Relaxed structures: Fm-3m Ir2P(110) on Fd-3m La2Hf2O7(110)

4 cells of Ir2P(110) on 1 of La2Hf2O7(110), with [1-10] along [1-10]; the film is strained by −2.9% and −2.9% in the plane and +3.1% along its normal. The learned potential PET-MAD placed the film on the substrate, for up to three pairs of terminations. DFT then relaxed up to 6 Å on each side of the interface, with the rest of the substrate held and the rest of the film rigid, and the same atoms of each slab alone.

The strained slab of Fm-3m Ir2P(110) alone (48 Ir and 24 P atoms), relaxed in r2SCAN+rVV10:
72
Lattice="7.5917 0 0 0 10.7363 0 0 0 24" pbc="T T F"
P 3.794 1.495 6.944
P 7.59 1.495 6.944
P 3.794 6.864 6.944
P 7.59 6.864 6.944
Ir 1.897 0.121 6.986
Ir 5.692 0.121 6.986
Ir 1.897 2.87 6.987
Ir 5.692 2.87 6.987
Ir 1.897 5.489 6.986
Ir 5.692 5.489 6.986
Ir 1.897 8.238 6.987
Ir 5.692 8.238 6.987
Ir 3.794 0.165 8.966
Ir 7.59 0.165 8.966
Ir 3.794 2.826 8.967
Ir 7.59 2.826 8.967
P 1.897 4.179 8.99
P 5.692 4.179 8.99
Ir 3.794 5.533 8.966
Ir 7.59 5.533 8.966
Ir 3.794 8.194 8.967
Ir 7.59 8.194 8.967
P 1.897 9.548 8.99
P 5.692 9.548 8.99
Ir 1.896 0.144 10.985
Ir 5.692 0.144 10.985
P 3.794 1.495 10.978
P 7.59 1.495 10.978
Ir 1.896 2.847 10.986
Ir 5.692 2.847 10.986
Ir 1.896 5.512 10.985
Ir 5.692 5.512 10.985
P 3.794 6.864 10.978
P 7.59 6.864 10.978
Ir 1.896 8.215 10.986
Ir 5.692 8.215 10.986
Ir 3.794 0.163 13.004
Ir 7.59 0.163 13.004
Ir 3.794 2.826 13.005
Ir 7.59 2.826 13.005
P 1.897 4.18 12.995
P 5.692 4.18 12.995
Ir 3.794 5.531 13.004
Ir 7.59 5.531 13.004
Ir 3.794 8.195 13.005
Ir 7.59 8.195 13.005
P 1.897 9.548 12.995
P 5.692 9.548 12.995
Ir 1.897 0.139 14.999
Ir 5.693 0.139 14.999
P 0 1.497 15.029
P 3.796 1.497 15.029
Ir 1.897 2.851 15.002
Ir 5.693 2.851 15.002
Ir 1.897 5.507 14.999
Ir 5.693 5.507 14.999
P 0 6.865 15.029
P 3.796 6.865 15.029
Ir 1.897 8.22 15.002
Ir 5.693 8.22 15.002
Ir 3.794 0.192 16.988
Ir 7.59 0.192 16.988
Ir 3.793 2.8 16.989
Ir 7.589 2.8 16.989
P 1.896 4.181 17.032
P 5.691 4.181 17.032
Ir 3.794 5.56 16.988
Ir 7.59 5.56 16.988
Ir 3.793 8.168 16.989
Ir 7.589 8.168 16.989
P 1.896 9.549 17.032
P 5.691 9.549 17.032
